Relaxed surfaces of Ti6AuZn (Fm-3m)

Miller indices refer to the conventional cell with roughly a = 8.0 Å. A slab's termination, or an adsorbate's site, needn't be the most stable one. Unless it was free, the lattice is the bulk crystal's, which may come from another functional.

A (111) slab (4 Au, 24 Ti and 4 Zn atoms), relaxed in r2SCAN with the first 16 atoms held:
32
Lattice="5.7081 0 0 0 9.9461 0 0 0 21.7188" pbc="T T F"
Ti 2.854 3.236 6.113
Ti 0 8.209 6.113
Ti 1.454 0.806 6.155
Ti 4.255 0.806 6.155
Zn 0 3.301 6.182
Ti 1.4 5.779 6.155
Ti 4.308 5.779 6.155
Zn 2.854 8.274 6.182
Ti 0 1.702 8.444
Au 2.854 1.697 8.441
Ti 1.428 4.184 8.44
Ti 4.28 4.184 8.44
Au 0 6.67 8.441
Ti 2.854 6.675 8.444
Ti 1.426 9.157 8.44
Ti 4.282 9.157 8.44
Zn 0 0.083 10.799
Ti 2.854 0.073 10.787
Ti 1.477 2.55 10.813
Ti 4.231 2.55 10.813
Ti 0 5.046 10.787
Zn 2.854 5.056 10.799
Ti 1.377 7.523 10.813
Ti 4.331 7.523 10.813
Au 0 3.446 13.046
Au 2.854 8.419 13.046
Ti 1.411 0.963 13.062
Ti 4.298 0.963 13.062
Ti 1.444 5.936 13.062
Ti 4.265 5.936 13.062
Ti 2.854 3.556 13.166
Ti 0 8.529 13.166

A (111) slab (4 Au, 24 Ti and 4 Zn atoms), relaxed in r2SCAN with the first 16 atoms held:
32
Lattice="5.7081 0 0 0 9.9461 0 0 0 21.7188" pbc="T T F"
Ti 2.854 3.529 6.098
Ti 0 8.502 6.098
Ti 1.404 0.942 6.168
Ti 4.304 0.942 6.168
Au 0 3.428 6.18
Ti 1.45 5.915 6.168
Ti 4.258 5.915 6.168
Au 2.854 8.401 6.18
Zn 0 0.059 8.441
Ti 2.854 0.054 8.444
Ti 1.428 2.545 8.44
Ti 4.28 2.545 8.44
Ti 0 5.027 8.444
Zn 2.854 5.032 8.441
Ti 1.426 7.518 8.44
Ti 4.282 7.518 8.44
Ti 0 1.675 10.811
Au 2.854 1.661 10.76
Ti 1.463 4.16 10.828
Ti 4.245 4.16 10.828
Au 0 6.634 10.76
Ti 2.854 6.648 10.811
Ti 1.391 9.133 10.828
Ti 4.317 9.133 10.828
Ti 1.453 0.776 13.076
Ti 4.255 0.776 13.076
Ti 2.854 3.195 13.145
Zn 0 3.274 13.057
Ti 1.401 5.749 13.076
Ti 4.307 5.749 13.076
Ti 0 8.168 13.145
Zn 2.854 8.247 13.057

A (111) slab with H added as an adsorbate (8 Au, 1 H, 48 Ti and 8 Zn atoms, net moment 0.8 μB), relaxed in r2SCAN with the first 32 atoms held:
65
Lattice="-11.4163 0 0 -5.7081 -9.9461 0 0 0 21.7188" pbc="T T F"
Ti -14.27 -6.418 6.098
Ti -8.562 -6.418 6.098
Ti -11.416 -1.445 6.098
Ti -5.708 -1.445 6.098
Ti -15.72 -9.004 6.168
Ti -12.821 -9.004 6.168
Ti -10.012 -9.004 6.168
Ti -7.112 -9.004 6.168
Au -11.416 -6.518 6.18
Au -5.708 -6.518 6.18
Ti -12.866 -4.031 6.168
Ti -9.967 -4.031 6.168
Ti -7.158 -4.031 6.168
Ti -4.258 -4.031 6.168
Au -8.562 -1.545 6.18
Au -2.854 -1.545 6.18
Ti -14.27 -9.892 8.444
Zn -11.416 -9.887 8.441
Ti -8.562 -9.892 8.444
Zn -5.708 -9.887 8.441
Ti -12.844 -7.401 8.44
Ti -9.988 -7.401 8.44
Ti -7.136 -7.401 8.44
Ti -4.28 -7.401 8.44
Ti -11.416 -4.919 8.444
Zn -8.562 -4.914 8.441
Ti -5.708 -4.919 8.444
Zn -2.854 -4.914 8.441
Ti -9.99 -2.428 8.44
Ti -7.134 -2.428 8.44
Ti -4.282 -2.428 8.44
Ti -1.426 -2.428 8.44
Au -14.268 -8.285 10.765
Ti -11.416 -8.271 10.812
Au -8.564 -8.285 10.765
Ti -5.708 -8.286 10.823
Ti -12.877 -5.782 10.834
Ti -9.955 -5.782 10.834
Ti -7.17 -5.794 10.827
Ti -4.246 -5.794 10.827
Au -11.416 -3.306 10.761
Ti -8.563 -3.303 10.808
Au -5.708 -3.315 10.76
Ti -2.853 -3.303 10.808
Ti -10.009 -0.808 10.815
Ti -7.091 -0.816 10.825
Ti -4.325 -0.816 10.825
Ti -1.408 -0.808 10.815
Zn -8.558 -1.702 13.049
Zn -2.858 -1.702 13.049
Ti -15.674 -9.177 13.1
Ti -12.869 -9.177 13.071
Ti -9.964 -9.177 13.071
Ti -7.158 -9.177 13.1
Ti -14.271 -6.754 13.139
Ti -8.561 -6.754 13.139
Zn -11.416 -6.673 13.058
Zn -5.708 -6.672 13.055
Ti -12.811 -4.193 13.083
Ti -10.022 -4.193 13.083
Ti -7.109 -4.202 13.066
Ti -4.307 -4.202 13.066
Ti -11.416 -1.729 13.098
Ti -5.708 -1.779 13.153
H -11.416 -0.069 14.162

A (111) slab with H added as an adsorbate (8 Au, 1 H, 48 Ti and 8 Zn atoms, net moment 1 μB), relaxed in r2SCAN with the first 32 atoms held:
65
Lattice="-11.4163 0 0 -5.7081 -9.9461 0 0 0 21.7188" pbc="T T F"
Ti -14.27 -6.418 6.098
Ti -8.562 -6.418 6.098
Ti -11.416 -1.445 6.098
Ti -5.708 -1.445 6.098
Ti -15.72 -9.004 6.168
Ti -12.821 -9.004 6.168
Ti -10.012 -9.004 6.168
Ti -7.112 -9.004 6.168
Au -11.416 -6.518 6.18
Au -5.708 -6.518 6.18
Ti -12.866 -4.031 6.168
Ti -9.967 -4.031 6.168
Ti -7.158 -4.031 6.168
Ti -4.258 -4.031 6.168
Au -8.562 -1.545 6.18
Au -2.854 -1.545 6.18
Ti -14.27 -9.892 8.444
Zn -11.416 -9.887 8.441
Ti -8.562 -9.892 8.444
Zn -5.708 -9.887 8.441
Ti -12.844 -7.401 8.44
Ti -9.988 -7.401 8.44
Ti -7.136 -7.401 8.44
Ti -4.28 -7.401 8.44
Ti -11.416 -4.919 8.444
Zn -8.562 -4.914 8.441
Ti -5.708 -4.919 8.444
Zn -2.854 -4.914 8.441
Ti -9.99 -2.428 8.44
Ti -7.134 -2.428 8.44
Ti -4.282 -2.428 8.44
Ti -1.426 -2.428 8.44
Au -14.27 -8.281 10.77
Ti -11.417 -8.279 10.807
Au -8.562 -8.294 10.756
Ti -5.707 -8.279 10.807
Ti -12.871 -5.783 10.823
Ti -9.951 -5.798 10.829
Ti -7.172 -5.799 10.829
Ti -4.253 -5.783 10.824
Au -11.414 -3.314 10.761
Ti -8.562 -3.311 10.796
Au -5.71 -3.314 10.761
Ti -2.854 -3.298 10.811
Ti -10.017 -0.816 10.837
Ti -7.107 -0.816 10.837
Ti -4.324 -0.819 10.83
Ti -1.384 -0.819 10.831
Ti -15.674 -9.185 13.092
Ti -12.866 -9.184 13.092
Ti -9.959 -9.176 13.071
Ti -7.164 -9.175 13.071
Zn -11.415 -6.678 13.051
Zn -5.709 -6.678 13.051
Ti -12.817 -4.201 13.08
Ti -10.011 -4.207 13.065
Ti -7.112 -4.207 13.065
Ti -4.307 -4.201 13.081
Zn -8.562 -1.721 13.059
Zn -2.854 -1.704 13.057
Ti -8.562 -6.766 13.152
Ti -14.27 -6.743 13.152
Ti -11.422 -1.786 13.152
Ti -5.702 -1.786 13.152
H -14.27 -8.384 14.188

A (111) slab with H added as an adsorbate (8 Au, 1 H, 48 Ti and 8 Zn atoms, net moment 0.9 μB), relaxed in r2SCAN with the first 32 atoms held:
65
Lattice="-11.4163 0 0 -5.7081 -9.9461 0 0 0 21.7188" pbc="T T F"
Ti -14.27 -6.71 6.113
Ti -8.562 -6.71 6.113
Ti -11.416 -1.737 6.113
Ti -5.708 -1.737 6.113
Ti -15.671 -9.14 6.155
Ti -12.87 -9.14 6.155
Ti -9.963 -9.14 6.155
Ti -7.162 -9.14 6.155
Zn -11.416 -6.645 6.182
Zn -5.708 -6.645 6.182
Ti -12.817 -4.167 6.155
Ti -10.016 -4.167 6.155
Ti -7.109 -4.167 6.155
Ti -4.308 -4.167 6.155
Zn -8.562 -1.672 6.182
Zn -2.854 -1.672 6.182
Au -14.27 -8.249 8.441
Ti -11.416 -8.244 8.444
Au -8.562 -8.249 8.441
Ti -5.708 -8.244 8.444
Ti -12.844 -5.762 8.44
Ti -9.988 -5.762 8.44
Ti -7.136 -5.762 8.44
Ti -4.28 -5.762 8.44
Au -11.416 -3.276 8.441
Ti -8.562 -3.271 8.444
Au -5.708 -3.276 8.441
Ti -2.854 -3.271 8.444
Ti -9.99 -0.789 8.44
Ti -7.134 -0.789 8.44
Ti -4.282 -0.789 8.44
Ti -1.426 -0.789 8.44
Ti -14.25 -9.869 10.787
Zn -11.406 -9.862 10.799
Ti -8.549 -9.869 10.786
Zn -5.697 -9.858 10.8
Ti -15.639 -7.391 10.811
Ti -12.882 -7.396 10.823
Ti -9.93 -7.401 10.822
Ti -7.173 -7.388 10.812
Ti -11.403 -4.905 10.791
Zn -8.552 -4.885 10.805
Ti -5.697 -4.887 10.81
Zn -2.844 -4.885 10.803
Ti -12.774 -2.425 10.814
Ti -10.035 -2.419 10.807
Ti -7.086 -2.433 10.811
Ti -4.305 -2.428 10.8
Au -5.697 -6.501 13.048
Au -8.561 -1.521 13.033
Au -2.826 -1.525 13.033
Ti -15.697 -8.977 13.06
Ti -12.811 -8.985 13.076
Ti -9.983 -8.996 13.07
Ti -7.096 -8.976 13.065
Au -11.402 -6.505 13.053
Ti -12.839 -4.012 13.064
Ti -9.956 -4.001 13.061
Ti -7.132 -4.005 13.114
Ti -4.255 -3.998 13.108
Ti -5.697 -1.476 13.114
Ti -14.27 -6.378 13.162
Ti -8.555 -6.38 13.162
Ti -11.408 -1.411 13.175
H -5.694 -3.148 14.163

A (111) slab with O added as an adsorbate (8 Au, 1 O, 48 Ti and 8 Zn atoms, net moment 1 μB), relaxed in r2SCAN with the first 32 atoms held:
65
Lattice="-11.4163 0 0 -5.7081 -9.9461 0 0 0 21.7188" pbc="T T F"
Ti -14.27 -6.418 6.098
Ti -8.562 -6.418 6.098
Ti -11.416 -1.445 6.098
Ti -5.708 -1.445 6.098
Ti -15.72 -9.004 6.168
Ti -12.821 -9.004 6.168
Ti -10.012 -9.004 6.168
Ti -7.112 -9.004 6.168
Au -11.416 -6.518 6.18
Au -5.708 -6.518 6.18
Ti -12.866 -4.031 6.168
Ti -9.967 -4.031 6.168
Ti -7.158 -4.031 6.168
Ti -4.258 -4.031 6.168
Au -8.562 -1.545 6.18
Au -2.854 -1.545 6.18
Ti -14.27 -9.892 8.444
Zn -11.416 -9.887 8.441
Ti -8.562 -9.892 8.444
Zn -5.708 -9.887 8.441
Ti -12.844 -7.401 8.44
Ti -9.988 -7.401 8.44
Ti -7.136 -7.401 8.44
Ti -4.28 -7.401 8.44
Ti -11.416 -4.919 8.444
Zn -8.562 -4.914 8.441
Ti -5.708 -4.919 8.444
Zn -2.854 -4.914 8.441
Ti -9.99 -2.428 8.44
Ti -7.134 -2.428 8.44
Ti -4.282 -2.428 8.44
Ti -1.426 -2.428 8.44
Au -14.248 -8.296 10.773
Ti -11.416 -8.283 10.84
Au -8.584 -8.296 10.773
Ti -5.708 -8.302 10.821
Ti -12.863 -5.791 10.844
Ti -9.969 -5.791 10.844
Ti -7.18 -5.81 10.83
Ti -4.236 -5.81 10.83
Au -11.416 -3.303 10.764
Ti -8.558 -3.316 10.795
Au -5.708 -3.328 10.754
Ti -2.859 -3.316 10.795
Ti -9.998 -0.813 10.817
Ti -7.089 -0.842 10.815
Ti -4.328 -0.842 10.815
Ti -1.418 -0.813 10.817
Zn -5.708 -6.654 13.027
Zn -8.54 -1.715 13.024
Zn -2.877 -1.715 13.024
Ti -15.683 -9.157 13.102
Ti -12.834 -9.197 13.084
Ti -9.998 -9.197 13.084
Ti -7.149 -9.157 13.102
Ti -14.249 -6.728 13.146
Zn -11.416 -6.671 13.081
Ti -8.584 -6.728 13.146
Ti -12.838 -4.207 13.068
Ti -9.994 -4.207 13.068
Ti -7.102 -4.199 13.065
Ti -4.314 -4.199 13.065
Ti -11.416 -1.702 13.112
Ti -5.708 -1.801 13.171
O -11.416 -0.044 14.07
